Relaxed crystal structures

LaRhSi (I41md), relaxed in r2SCAN:
{"group": "I4_1md", "cell": {"a": 4.337, "c": 13.89}, "sites": [["La", "4a", 0, 0, 0], ["Rh", "4a", 0, 0, 0.4067], ["Si", "4a", 0, 0, 0.5793]]}

NdIrSi (I41md), relaxed in r2SCAN:
{"group": "I4_1md", "cell": {"a": 4.263, "c": 13.841}, "sites": [["Nd", "4a", 0, 0, 0], ["Ir", "4a", 0, 0, 0.4093], ["Si", "4a", 0, 0, 0.5806]]}

SmIrSi (I41md), relaxed in r2SCAN:
{"group": "I4_1md", "cell": {"a": 4.223, "c": 13.775}, "sites": [["Sm", "4a", 0, 0, 0], ["Ir", "4a", 0, 0, 0.4091], ["Si", "4a", 0, 0, 0.5804]]}

SmIrSi (Pnma), relaxed in r2SCAN:
{"group": "Pnma", "cell": {"a": 7.2, "b": 4.346, "c": 7.076}, "sites": [["Sm", "4c", -0.0156, 0.25, 0.6734], ["Ir", "4c", 0.1426, 0.25, 0.072], ["Si", "4c", 0.3076, 0.25, 0.3868]]}

SrIrSi (I41md), relaxed in r2SCAN:
{"group": "I4_1md", "cell": {"a": 4.427, "c": 13.507}, "sites": [["Sr", "4a", 0, 0, 0], ["Ir", "4a", 0, 0, 0.4108], ["Si", "4a", 0, 0, 0.5826]]}

LaGeSi (I41md), relaxed in PBEsol:
{"group": "I4_1md", "cell": {"a": 4.272, "c": 14.532}, "sites": [["La", "4a", 0, 0, 0], ["Ge", "4a", 0, 0, 0.4166], ["Si", "4a", 0, 0, 0.5841]]}

LaAgSi (I41md), relaxed in PBEsol:
{"group": "I4_1md", "cell": {"a": 4.262, "c": 15.166}, "sites": [["La", "4a", 0, 0, 0], ["Ag", "4a", 0, 0, 0.4154], ["Si", "4a", 0, 0, 0.5814]]}

LaPdSi (I41md), relaxed in PBEsol:
{"group": "I4_1md", "cell": {"a": 4.226, "c": 14.56}, "sites": [["La", "4a", 0, 0, 0], ["Pd", "4a", 0, 0, 0.4134], ["Si", "4a", 0, 0, 0.5808]]}

NdCuSi (I41md), relaxed in PBEsol:
{"group": "I4_1md", "cell": {"a": 4.087, "c": 14.095}, "sites": [["Nd", "4a", 0, 0, 0], ["Cu", "4a", 0, 0, 0.4141], ["Si", "4a", 0, 0, 0.5825]]}
